Relaxed structures from a DFT study of a vacancy of O at the 180° domain wall on (010) in polar orthorhombic (Pca21) ZrO2

They can include metastable forms and reference structures, such as a clean host or a free molecule. Learned potentials proposed many of the starting structures, and made any amorphous part.

The defect with the wall at one place (O111Zr56, charge +2), relaxed in r2SCAN+rVV10:
167
Lattice="5.0826 5.2714 0 -5.0826 5.2714 0 0.0007 0.0002 35.3542" pbc="T T T"
O -1.264 1.357 0.225
O -3.807 6.521 0.228
O 1.277 6.521 0.229
O -1.264 6.628 0.227
Zr 0.031 2.802 1.189
Zr -2.51 5.082 1.192
Zr 2.572 5.082 1.193
Zr 0.032 8.073 1.19
O -3.154 3.293 2.131
O 1.928 3.293 2.131
O -0.611 4.596 2.131
O -0.611 9.867 2.131
O -0.614 1.955 2.912
O -3.152 5.938 2.913
O 1.93 5.938 2.914
O -0.613 7.227 2.913
Zr 0.043 0.167 3.885
Zr 0.042 5.438 3.885
Zr -2.498 7.732 3.887
Zr 2.584 7.731 3.887
O -1.226 3.878 4.838
O -3.767 4.025 4.837
O 1.316 4.025 4.837
O -1.226 9.15 4.838
O 1.313 1.39 5.258
O -1.227 6.515 5.259
O 3.856 6.515 5.259
O 1.313 6.661 5.259
Zr 0.043 2.809 6.215
Zr -2.499 5.101 6.217
Zr 2.584 5.101 6.217
Zr 0.043 8.08 6.215
O -3.154 3.312 7.183
O 1.929 3.312 7.183
O -0.61 4.603 7.182
O -0.611 9.874 7.182
O -0.616 1.974 7.964
O -3.155 5.945 7.965
O 1.927 5.945 7.965
O -0.616 7.246 7.965
Zr 0.029 0.186 8.91
Zr 0.029 5.458 8.909
Zr -2.512 7.739 8.912
Zr 2.57 7.738 8.912
O 1.274 3.911 9.868
O -1.268 4.019 9.866
O 3.815 4.02 9.867
O 1.275 9.182 9.869
O 1.299 1.391 10.313
O -1.242 6.54 10.317
O 3.842 6.541 10.315
O 1.299 6.662 10.314
Zr -0.004 2.827 11.221
Zr -2.546 5.11 11.226
Zr 2.538 5.111 11.226
Zr -0.004 8.097 11.225
O -1.891 3.332 12.223
O 3.189 3.331 12.224
O -4.436 4.612 12.223
O 0.647 4.611 12.224
O 0.62 1.985 12.996
O -1.929 5.956 13.002
O 3.157 5.961 12.996
O 0.614 7.26 12.999
Zr -0.044 0.199 13.916
Zr -0.046 5.461 13.919
Zr -2.589 7.756 13.919
Zr 2.497 7.761 13.92
O 1.235 3.891 14.935
O -1.301 4.057 14.942
O 3.776 4.058 14.936
O 1.239 9.18 14.936
O -1.329 1.437 15.332
O 1.21 6.529 15.337
O -1.334 6.707 15.347
O 1.206 1.257 15.354
Zr 2.5 5.138 16.25
Zr -0.045 8.111 16.242
Zr -0.039 2.822 16.27
Zr -2.581 5.142 16.269
O -1.864 3.379 17.307
O 3.224 3.384 17.338
O -4.414 4.589 17.332
O 0.668 4.588 17.301
O -1.942 5.997 18.043
O 3.178 5.988 17.991
O 0.619 7.242 17.998
O 0.628 1.976 18.077
Zr -0.068 5.487 18.93
Zr 2.425 7.775 18.915
Zr -0.087 0.2 18.972
Zr -2.612 7.804 18.973
O 1.198 3.93 20
O -1.33 4.1 19.995
O 1.206 9.165 20.025
O 3.737 4.128 20.099
O -1.411 1.497 20.296
O 1.175 6.477 20.362
O -1.356 6.785 20.371
O 1.134 1.295 20.547
Zr -0.168 2.885 21.197
Zr -2.584 5.173 21.357
Zr 2.486 5.173 21.38
Zr -0.019 8.083 21.364
O -1.731 3.5 22.447
O -4.231 4.554 22.471
O 0.9 4.198 22.552
O -1.586 8.815 22.608
O 3.578 6.209 22.866
O 0.865 6.998 22.918
O -1.809 6.148 22.986
Zr 4.898 5.184 24.085
Zr -0.081 5.349 24.053
Zr 2.492 7.736 24.062
Zr -2.502 7.81 24.161
O -3.895 6.392 25.04
O 1.136 3.722 25.112
O -1.41 4.085 25.065
O 1.129 8.954 25.09
O 3.66 4.034 25.186
O 1.175 6.361 25.365
O -1.347 6.694 25.438
O 3.709 6.653 25.4
Zr -0.152 2.751 26.479
Zr -2.671 5.108 26.461
Zr -0.074 7.987 26.541
Zr 2.397 5.099 26.558
O -1.921 3.344 27.428
O 0.635 9.813 27.407
O 0.627 4.508 27.471
O -1.866 8.605 27.494
O 0.759 1.827 28.005
O -1.823 5.969 28.082
O 3.264 6 28.117
O 0.755 7.11 28.111
Zr -0.044 0.121 29.177
Zr -0.052 5.393 29.203
Zr -2.585 7.711 29.178
Zr 2.509 7.726 29.203
O 1.197 3.816 30.11
O -1.346 4.026 30.118
O 3.744 4.031 30.123
O 1.195 9.096 30.101
O -1.3 1.379 30.505
O -3.859 6.47 30.479
O 1.236 6.48 30.513
O -1.312 6.649 30.501
Zr -0.05 2.779 31.54
Zr -2.601 5.081 31.541
Zr 2.493 5.077 31.538
Zr -0.054 8.052 31.535
O -1.927 3.284 32.454
O 3.159 3.281 32.459
O 0.616 4.579 32.454
O 0.616 9.85 32.453
O 0.663 1.928 33.217
O -1.886 5.932 33.221
O 3.198 5.934 33.221
O 0.653 7.207 33.225
Zr -0.002 0.157 34.232
Zr -0.001 5.429 34.229
Zr -2.541 7.715 34.234
Zr 2.538 7.715 34.231
O -1.239 3.877 35.136
O -3.779 4 35.135
O 1.304 3.999 35.134
O -1.238 9.149 35.138

The defect with the wall at one place (O111Zr56, charge +2), relaxed in r2SCAN+rVV10:
167
Lattice="5.0826 5.2714 0 -5.0826 5.2714 0 0.0007 0.0002 35.3542" pbc="T T T"
O -1.238 1.392 0.222
O -3.781 6.541 0.224
O 1.302 6.541 0.226
O -1.238 6.662 0.223
Zr 0.065 2.827 1.13
Zr -2.477 5.111 1.135
Zr 2.606 5.111 1.135
Zr 0.065 8.097 1.134
O -3.129 3.331 2.133
O 1.951 3.332 2.132
O -0.586 4.611 2.133
O -0.586 9.883 2.131
O -0.56 1.985 2.905
O -3.097 5.961 2.905
O 1.989 5.957 2.91
O -0.554 7.261 2.908
Zr 0.104 0.199 3.825
Zr 0.106 5.461 3.828
Zr -2.437 7.761 3.829
Zr 2.649 7.757 3.827
O -1.176 3.892 4.843
O -3.717 4.058 4.844
O 1.361 4.057 4.85
O -1.179 9.181 4.844
O -1.15 6.529 5.246
O -3.694 6.708 5.241
O -1.147 1.258 5.263
O 1.393 6.706 5.255
Zr 0.099 2.822 6.178
Zr -2.44 5.138 6.159
Zr 2.641 5.142 6.178
Zr 0.104 8.111 6.151
O -3.162 3.383 7.245
O 1.926 3.378 7.215
O -0.606 4.589 7.208
O -0.607 9.861 7.239
O -3.117 5.987 7.901
O -0.558 7.243 7.908
O -0.567 1.977 7.985
O 2.002 5.997 7.951
Zr 0.127 5.488 8.839
Zr -2.365 7.776 8.825
Zr 0.147 0.201 8.88
Zr -2.412 2.531 8.882
O -1.139 3.932 9.905
O 1.39 4.101 9.901
O -1.147 9.168 9.932
O -3.678 4.126 10.004
O -3.613 6.767 10.207
O -1.115 6.48 10.273
O 1.416 6.783 10.281
O -1.075 1.299 10.455
Zr 0.228 2.888 11.103
Zr -2.425 5.17 11.284
Zr 2.645 5.173 11.265
Zr 0.081 8.085 11.271
O 1.799 3.493 12.35
O 4.3 4.561 12.375
O -0.831 4.207 12.455
O 1.656 8.809 12.509
O -3.501 6.201 12.782
O -0.791 7.007 12.833
O 1.875 6.142 12.897
Zr -4.835 5.186 13.994
Zr 0.142 5.352 13.961
Zr -2.429 7.735 13.97
Zr 2.563 7.807 14.068
O 3.958 6.395 14.947
O -1.075 3.725 15.016
O 1.472 4.083 14.97
O -1.067 8.957 14.997
O -3.599 4.032 15.092
O -1.114 6.364 15.275
O -3.648 6.652 15.31
O 1.409 6.692 15.347
Zr 0.214 2.753 16.384
Zr 2.734 5.107 16.367
Zr 0.136 7.989 16.447
Zr -2.335 5.098 16.464
O 1.987 3.342 17.332
O -0.568 9.817 17.312
O -3.149 3.332 17.398
O -0.56 4.513 17.373
O -0.69 1.831 17.915
O -3.196 5.999 18.027
O 1.89 5.968 17.991
O -0.685 7.115 18.022
Zr 0.108 0.122 19.084
Zr 0.115 5.394 19.109
Zr -2.445 7.726 19.11
Zr 2.648 7.711 19.085
O -1.134 3.817 20.016
O -3.681 4.031 20.029
O 1.409 4.026 20.025
O -1.132 9.099 20.008
O -1.173 6.481 20.421
O 3.922 6.471 20.387
O 1.374 6.649 20.408
O -3.72 6.651 20.412
Zr 0.113 2.78 21.446
Zr -2.429 5.078 21.445
Zr 2.664 5.082 21.448
Zr 0.117 8.053 21.442
O -3.095 3.283 22.366
O 1.99 3.286 22.362
O -0.553 4.579 22.362
O -0.553 9.851 22.36
O -0.599 1.929 23.125
O -3.134 5.935 23.129
O 1.95 5.933 23.129
O -0.589 7.209 23.134
Zr 0.066 0.158 24.139
Zr 0.065 5.43 24.137
Zr -2.474 7.716 24.139
Zr 2.605 7.716 24.141
O 1.303 3.878 25.044
O -1.24 4 25.042
O 3.843 4.001 25.043
O 1.302 9.15 25.047
O -1.213 6.521 25.491
O 3.871 6.522 25.49
O -3.756 6.629 25.487
O 1.327 6.629 25.489
Zr 0.032 2.803 26.452
Zr -2.509 5.083 26.455
Zr 2.573 5.083 26.455
Zr 0.031 8.073 26.453
O -1.864 3.294 27.395
O -4.408 4.596 27.395
O 0.675 4.596 27.394
O -1.865 8.565 27.395
O 0.677 1.956 28.175
O -1.867 5.939 28.177
O 3.216 5.939 28.176
O 0.676 7.227 28.176
Zr 0.02 0.167 29.148
Zr 0.02 5.439 29.148
Zr -2.522 7.732 29.15
Zr 2.561 7.732 29.15
O 1.289 3.879 30.101
O -1.254 4.026 30.101
O 3.829 4.026 30.101
O 1.289 9.15 30.101
O -1.251 1.39 30.521
O -3.793 6.516 30.522
O 1.289 6.516 30.522
O -1.251 6.662 30.522
Zr 0.019 2.809 31.478
Zr -2.522 5.102 31.48
Zr 2.561 5.102 31.48
Zr 0.019 8.081 31.478
O -1.867 3.312 32.447
O -4.41 4.604 32.446
O 0.672 4.604 32.446
O -1.867 8.584 32.446
O 0.677 1.975 33.228
O -1.865 5.946 33.228
O 3.217 5.945 33.228
O 0.677 7.247 33.228
Zr 0.032 0.187 34.173
Zr 0.033 5.459 34.173
Zr -2.509 7.739 34.175
Zr 2.573 7.739 34.175
O -1.213 3.911 35.132
O -3.753 4.02 35.131
O 1.329 4.02 35.13
O -1.214 9.182 35.132

The defect with the wall at one place (O111Zr56, charge +2), relaxed in r2SCAN+rVV10:
167
Lattice="5.0826 5.2714 0 -5.0826 5.2714 0 0.0007 0.0002 35.3542" pbc="T T T"
O -1.278 1.375 0.226
O -3.82 6.531 0.228
O 1.262 6.531 0.228
O -1.278 6.646 0.226
Zr 0.02 2.814 1.162
Zr -2.522 5.097 1.165
Zr 2.561 5.097 1.165
Zr 0.02 8.086 1.162
O -3.169 3.311 2.131
O 1.914 3.311 2.131
O -0.625 4.606 2.13
O -0.626 9.877 2.131
O -0.615 1.974 2.913
O -3.154 5.948 2.913
O 1.928 5.948 2.913
O -0.615 7.246 2.912
Zr 0.038 0.181 3.857
Zr 0.038 5.454 3.857
Zr -2.502 7.744 3.86
Zr 2.58 7.744 3.86
O -1.239 3.895 4.837
O -3.779 4.037 4.837
O 1.304 4.038 4.836
O -1.238 9.165 4.838
O 1.315 1.405 5.258
O -1.225 6.527 5.258
O 3.857 6.527 5.258
O 1.315 6.678 5.258
Zr 0.037 2.822 6.186
Zr -2.505 5.117 6.189
Zr 2.577 5.118 6.191
Zr 0.036 8.091 6.19
O -3.165 3.332 7.185
O 1.919 3.331 7.182
O -0.622 4.612 7.184
O -0.621 9.882 7.184
O -0.612 1.992 7.96
O -3.155 5.957 7.966
O 1.931 5.955 7.966
O -0.615 7.262 7.967
Zr 0.03 0.204 8.881
Zr 0.03 5.47 8.886
Zr -2.516 7.748 8.885
Zr 2.575 7.755 8.887
O 1.275 3.919 9.867
O -1.261 4.028 9.873
O 3.814 4.029 9.867
O 1.278 9.207 9.871
O 1.302 1.407 10.326
O -1.238 6.552 10.321
O 3.847 6.552 10.308
O 1.304 6.684 10.311
Zr -0.004 2.834 11.212
Zr -2.547 5.13 11.211
Zr 2.536 5.127 11.193
Zr -0.01 8.12 11.184
O -1.879 3.352 12.225
O -4.43 4.614 12.246
O 0.651 4.615 12.217
O 3.207 3.359 12.253
O 0.612 1.995 13.042
O -1.959 5.977 13.01
O 3.158 5.966 12.965
O 0.602 7.266 12.971
Zr -0.073 0.205 13.916
Zr -0.056 5.496 13.877
Zr -2.598 7.794 13.917
Zr 2.439 7.766 13.865
O 1.214 3.942 14.927
O -1.317 4.091 14.924
O 3.753 4.112 15.024
O 1.221 9.177 14.958
O -1.391 1.483 15.254
O 1.191 6.487 15.318
O -1.34 6.771 15.321
O 1.155 1.309 15.491
Zr -0.151 2.894 16.128
Zr -2.575 5.17 16.297
Zr 2.502 5.16 16.31
Zr -0.008 8.087 16.3
O -1.742 3.478 17.371
O -4.248 4.573 17.4
O 0.883 4.222 17.475
O -1.608 8.793 17.523
O 3.54 6.182 17.833
O -1.819 6.129 17.939
O 0.835 7.025 17.883
Zr 4.907 5.192 19.033
Zr -0.073 5.357 18.997
Zr 2.495 7.733 19.004
Zr -2.492 7.803 19.1
O 1.146 3.73 20.041
O -1.403 4.079 20
O -3.892 6.402 19.987
O 1.138 8.965 20.03
O 3.67 4.028 20.12
O 1.184 6.369 20.313
O 3.718 6.65 20.348
O -1.34 6.689 20.381
Zr -0.141 2.755 21.414
Zr -2.664 5.104 21.4
Zr 2.406 5.098 21.495
Zr -0.066 7.989 21.48
O 0.638 9.816 22.348
O -1.916 3.342 22.366
O 0.631 4.512 22.406
O -1.864 8.603 22.431
O 0.755 1.83 22.945
O -1.825 5.968 23.023
O 3.259 5.998 23.06
O 0.749 7.115 23.055
Zr -0.048 0.12 24.116
Zr -0.054 5.392 24.14
Zr -2.588 7.713 24.116
Zr 2.506 7.728 24.141
O 1.19 9.093 25.047
O 1.192 3.812 25.054
O -1.35 4.031 25.064
O 3.739 4.036 25.068
O -1.302 1.387 25.441
O -3.861 6.464 25.415
O 1.234 6.473 25.449
O -1.313 6.656 25.436
Zr -0.052 2.775 26.483
Zr -2.602 5.087 26.484
Zr 2.492 5.082 26.481
Zr -0.055 8.048 26.478
O -1.901 3.304 27.42
O 3.184 3.301 27.425
O 0.642 4.561 27.42
O 0.641 9.832 27.419
O 0.681 1.906 28.136
O -1.869 5.955 28.14
O 3.215 5.957 28.14
O 0.669 7.187 28.145
Zr -0.029 0.147 29.173
Zr -0.028 5.419 29.171
Zr -2.569 7.726 29.175
Zr 2.51 7.726 29.173
O 1.227 3.853 30.107
O -1.315 4.024 30.107
O 3.768 4.025 30.109
O 1.227 9.126 30.108
O -1.298 1.382 30.513
O -3.841 6.497 30.515
O 1.243 6.497 30.516
O -1.298 6.653 30.515
Zr -0.036 2.796 31.508
Zr -2.577 5.089 31.511
Zr 2.506 5.089 31.511
Zr -0.036 8.067 31.509
O -1.918 3.296 32.451
O 3.164 3.296 32.452
O 0.621 4.593 32.45
O 0.621 9.864 32.451
O 0.641 1.956 33.227
O -1.902 5.938 33.228
O 3.181 5.939 33.228
O 0.641 7.227 33.228
Zr -0.01 0.173 34.203
Zr -0.01 5.444 34.203
Zr -2.552 7.727 34.205
Zr 2.531 7.727 34.205
O -1.253 3.895 35.136
O -3.793 4.01 35.134
O 1.289 4.01 35.134
O -1.253 9.166 35.136

The defect with the wall at one place (O111Zr56, charge +2), relaxed in r2SCAN+rVV10:
167
Lattice="5.0826 5.2714 0 -5.0826 5.2714 0 0.0007 0.0002 35.3542" pbc="T T T"
O -1.283 1.377 0.223
O -3.826 6.535 0.226
O 1.257 6.535 0.226
O -1.283 6.648 0.223
Zr 0.012 2.817 1.162
Zr -2.529 5.101 1.165
Zr 2.553 5.101 1.165
Zr 0.012 8.088 1.161
O -3.181 3.317 2.132
O 1.901 3.317 2.132
O -0.638 4.607 2.132
O -0.638 9.879 2.132
O -0.629 1.977 2.91
O -3.168 5.952 2.911
O 1.915 5.952 2.911
O -0.629 7.249 2.91
Zr 0.026 0.185 3.857
Zr 0.026 5.457 3.857
Zr -2.514 7.749 3.86
Zr 2.568 7.749 3.86
O -1.253 3.895 4.844
O -3.793 4.047 4.844
O 1.289 4.047 4.844
O -1.253 9.166 4.844
O 1.3 1.418 5.254
O -1.24 6.524 5.254
O 3.843 6.525 5.255
O 1.3 6.69 5.254
Zr 0.018 2.822 6.192
Zr -2.526 5.127 6.194
Zr 2.557 5.127 6.196
Zr 0.016 8.094 6.193
O -3.218 3.357 7.211
O 1.867 3.355 7.21
O -0.675 4.598 7.21
O 4.41 4.6 7.211
O -0.655 1.982 7.949
O -3.198 5.982 7.948
O 1.886 5.98 7.946
O -0.66 7.25 7.945
Zr 0.023 0.2 8.887
Zr 0.019 5.469 8.886
Zr -2.521 7.764 8.89
Zr 2.567 7.771 8.89
O -1.265 3.91 9.908
O -3.8 4.07 9.905
O 1.28 4.059 9.899
O -1.258 9.18 9.902
O 1.311 1.431 10.323
O -1.232 6.54 10.312
O 3.851 6.538 10.317
O 1.307 6.71 10.302
Zr 0.022 2.836 11.237
Zr -2.52 5.144 11.239
Zr 2.558 5.133 11.214
Zr 0.022 8.11 11.217
O -0.648 4.628 12.241
O -3.2 3.373 12.251
O 1.904 3.353 12.252
O 4.425 4.628 12.268
O -0.615 2.015 13.038
O 1.887 5.993 12.98
O -0.636 7.301 13.015
O -3.167 5.976 13.076
Zr 0.023 0.192 13.935
Zr 0.017 5.519 13.905
Zr 2.529 7.741 13.913
Zr -2.521 7.779 13.948
O -1.286 4.05 14.896
O 1.252 3.976 14.902
O 3.801 4.024 14.983
O 1.266 9.196 14.958
O 3.818 6.541 15.325
O -1.234 6.568 15.367
O 1.305 6.651 15.37
O 1.292 1.471 15.503
Zr -0.114 2.911 16.109
Zr -2.549 5.149 16.305
Zr 2.557 5.105 16.293
Zr 0.024 8.085 16.298
O -1.817 3.375 17.312
O -4.345 4.66 17.347
O 0.78 4.297 17.415
O -1.723 8.692 17.43
O 3.39 6.065 17.95
O -1.861 6.04 18.006
O 0.723 7.114 17.981
Zr -0.041 5.374 19.023
Zr 2.505 7.71 19.025
Zr 4.944 5.221 19.075
Zr -2.447 7.765 19.107
O 1.199 3.755 20.003
O -1.359 4.042 19.986
O -3.872 6.444 20.038
O 1.18 9.008 20.026
O 3.725 3.996 20.097
O 1.226 6.399 20.352
O 3.761 6.632 20.382
O -1.301 6.657 20.413
Zr -0.086 2.761 21.399
Zr -2.617 5.082 21.407
Zr 2.455 5.085 21.486
Zr -0.025 7.995 21.478
O 0.655 9.826 22.342
O -1.893 3.324 22.357
O 0.649 4.527 22.383
O -1.852 8.583 22.412
O 0.751 1.846 22.97
O -1.827 5.95 23.046
O 3.251 5.975 23.08
O 0.741 7.135 23.08
Zr -0.024 0.124 24.121
Zr -0.029 5.392 24.14
Zr -2.564 7.708 24.119
Zr 2.529 7.725 24.143
O 1.217 3.818 25.048
O 1.217 9.099 25.046
O -1.325 4.024 25.06
O 3.764 4.028 25.062
O -1.279 1.382 25.444
O -3.837 6.47 25.421
O -1.289 6.649 25.44
O 1.257 6.476 25.454
Zr -0.03 2.778 26.481
Zr -2.58 5.084 26.482
Zr 2.513 5.079 26.479
Zr -0.034 8.049 26.476
O -1.887 3.301 27.416
O 0.656 4.563 27.416
O -1.885 8.569 27.419
O 0.655 9.835 27.415
O 0.689 1.909 28.138
O -1.86 5.953 28.142
O 3.224 5.955 28.141
O 0.679 7.188 28.146
Zr -0.018 0.147 29.171
Zr -0.017 5.42 29.169
Zr -2.558 7.726 29.174
Zr 2.521 7.727 29.171
O 1.236 3.855 30.105
O -1.307 4.024 30.104
O 3.776 4.025 30.106
O 1.236 9.127 30.106
O -1.29 1.382 30.512
O -3.833 6.499 30.514
O 1.251 6.499 30.515
O -1.29 6.652 30.514
Zr -0.031 2.798 31.505
Zr -2.571 5.09 31.508
Zr 2.511 5.09 31.509
Zr -0.03 8.069 31.506
O -1.915 3.297 32.449
O 3.167 3.297 32.449
O 0.624 4.595 32.448
O 0.624 9.866 32.448
O 0.64 1.957 33.225
O -1.903 5.94 33.226
O 3.18 5.941 33.226
O 0.64 7.228 33.226
Zr -0.013 0.174 34.2
Zr -0.013 5.446 34.2
Zr -2.555 7.73 34.203
Zr 2.528 7.73 34.203
O -1.258 3.898 35.135
O -3.798 4.012 35.133
O 1.284 4.012 35.133
O -1.258 9.169 35.135

The defect with the wall at one place (O111Zr56, charge +2), relaxed in r2SCAN+rVV10:
167
Lattice="5.0826 5.2714 0 -5.0826 5.2714 0 0.0007 0.0002 35.3542" pbc="T T T"
O -1.213 1.372 0.222
O -3.756 6.53 0.224
O 1.327 6.53 0.224
O -1.213 6.644 0.222
Zr 0.084 2.813 1.16
Zr -2.458 5.096 1.162
Zr 2.625 5.096 1.162
Zr 0.084 8.084 1.159
O -3.108 3.312 2.13
O 1.975 3.312 2.129
O -0.564 4.603 2.129
O -0.564 9.875 2.129
O -0.553 1.972 2.906
O -3.092 5.948 2.907
O 1.99 5.948 2.908
O -0.553 7.244 2.907
Zr 0.104 0.18 3.854
Zr 0.104 5.452 3.854
Zr -2.436 7.745 3.856
Zr 2.646 7.745 3.857
O -1.172 3.889 4.84
O -3.712 4.043 4.841
O 1.37 4.043 4.84
O -1.173 9.16 4.841
O -3.702 6.685 5.249
O -1.16 1.248 5.25
O -1.16 6.519 5.251
O 1.381 6.685 5.251
Zr 0.099 2.818 6.187
Zr -2.444 5.122 6.191
Zr 2.639 5.121 6.191
Zr 0.098 8.088 6.19
O -3.135 3.351 7.209
O 1.946 3.352 7.208
O -0.593 4.593 7.208
O -0.592 9.864 7.207
O -0.575 1.971 7.939
O -3.113 5.978 7.939
O 1.972 5.975 7.943
O -0.571 7.244 7.941
Zr 0.111 0.196 8.88
Zr 0.113 5.46 8.883
Zr -2.429 7.766 8.885
Zr 2.657 7.763 8.883
O -1.167 3.891 9.902
O -3.709 4.064 9.903
O 1.371 4.062 9.908
O -1.169 9.177 9.903
O -1.137 1.258 10.314
O -1.14 6.531 10.302
O -3.683 6.71 10.297
O 1.402 6.709 10.305
Zr 0.11 2.826 11.235
Zr -2.43 5.14 11.22
Zr 2.65 5.142 11.232
Zr 0.115 8.112 11.209
O -3.136 3.375 12.283
O 1.953 3.37 12.267
O -0.577 4.607 12.252
O -0.587 9.872 12.283
O -0.557 1.989 13.041
O -3.104 5.985 12.975
O 2.002 5.996 13.006
O -0.553 7.262 12.985
Zr 0.128 0.205 13.937
Zr -2.425 2.518 13.938
Zr 0.118 5.504 13.9
Zr -2.379 7.77 13.896
O -1.155 3.956 14.921
O 1.385 4.091 14.926
O -3.698 4.094 15.006
O -1.16 9.188 14.982
O -3.633 6.728 15.299
O -1.12 6.51 15.372
O 1.404 6.747 15.352
O -1.104 1.332 15.488
Zr 0.215 2.917 16.125
Zr -2.443 5.137 16.304
Zr 2.649 5.168 16.327
Zr 0.084 8.095 16.314
O 1.924 3.391 17.311
O -3.239 3.417 17.411
O -0.682 4.334 17.413
O 4.431 4.666 17.367
O 1.9 6.033 18.025
O -3.357 6.077 17.96
O -0.673 7.157 18.015
Zr -2.514 7.713 19.043
Zr -4.949 5.25 19.113
Zr 0.02 5.41 19.058
Zr 2.439 7.766 19.116
O -1.151 1.341 20.022
O 1.228 3.831 19.956
O -1.327 4.018 19.984
O 3.783 3.98 20.035
O 1.222 9.09 20.085
O -1.234 6.513 20.401
O -3.756 6.568 20.425
O 1.303 6.591 20.45
Zr 0.002 2.759 21.401
Zr 2.512 5.047 21.401
Zr -2.516 5.084 21.459
Zr -0.053 8.011 21.498
O -1.852 3.263 22.33
O 0.686 4.545 22.331
O -1.896 8.547 22.37
O 0.68 9.814 22.373
O 3.295 5.971 22.98
O 0.714 1.908 23.08
O -1.808 5.94 23.103
O 0.704 7.163 23.125
Zr 0.019 0.136 24.118
Zr 0.022 5.39 24.146
Zr 2.559 7.718 24.122
Zr -2.536 7.709 24.152
O -1.28 4.01 25.047
O 3.801 4.021 25.039
O 1.26 3.829 25.056
O 1.269 9.101 25.052
O -1.252 1.372 25.42
O -3.79 6.472 25.452
O 1.305 6.467 25.451
O -1.24 6.635 25.462
Zr 0.006 2.769 26.48
Zr -2.528 5.075 26.481
Zr 2.559 5.075 26.481
Zr 0.019 8.046 26.473
O -1.841 3.292 27.413
O -4.383 4.56 27.415
O 0.699 4.556 27.414
O -1.837 8.563 27.411
O 0.73 1.912 28.144
O 3.277 5.952 28.138
O 0.73 7.181 28.141
O -1.818 5.943 28.15
Zr 0.037 0.144 29.171
Zr 0.034 5.414 29.169
Zr -2.506 7.721 29.171
Zr 2.575 7.72 29.174
O 1.292 3.851 30.104
O -1.251 4.018 30.103
O 3.832 4.02 30.102
O 1.292 9.122 30.104
O -1.234 1.376 30.512
O -3.775 6.495 30.514
O 1.307 6.494 30.511
O -1.233 6.649 30.514
Zr 0.029 2.793 31.505
Zr -2.511 5.086 31.508
Zr 2.57 5.085 31.508
Zr 0.028 8.064 31.506
O -1.854 3.293 32.447
O -4.397 4.59 32.446
O 0.685 4.59 32.446
O -1.853 8.565 32.447
O 0.705 1.953 33.224
O -1.838 5.936 33.225
O 3.244 5.936 33.224
O 0.706 7.224 33.223
Zr 0.054 0.17 34.199
Zr 0.054 5.441 34.2
Zr -2.487 7.725 34.203
Zr 2.596 7.725 34.202
O -1.189 3.893 35.132
O -3.729 4.008 35.13
O 1.354 4.009 35.13
O -1.189 9.164 35.132
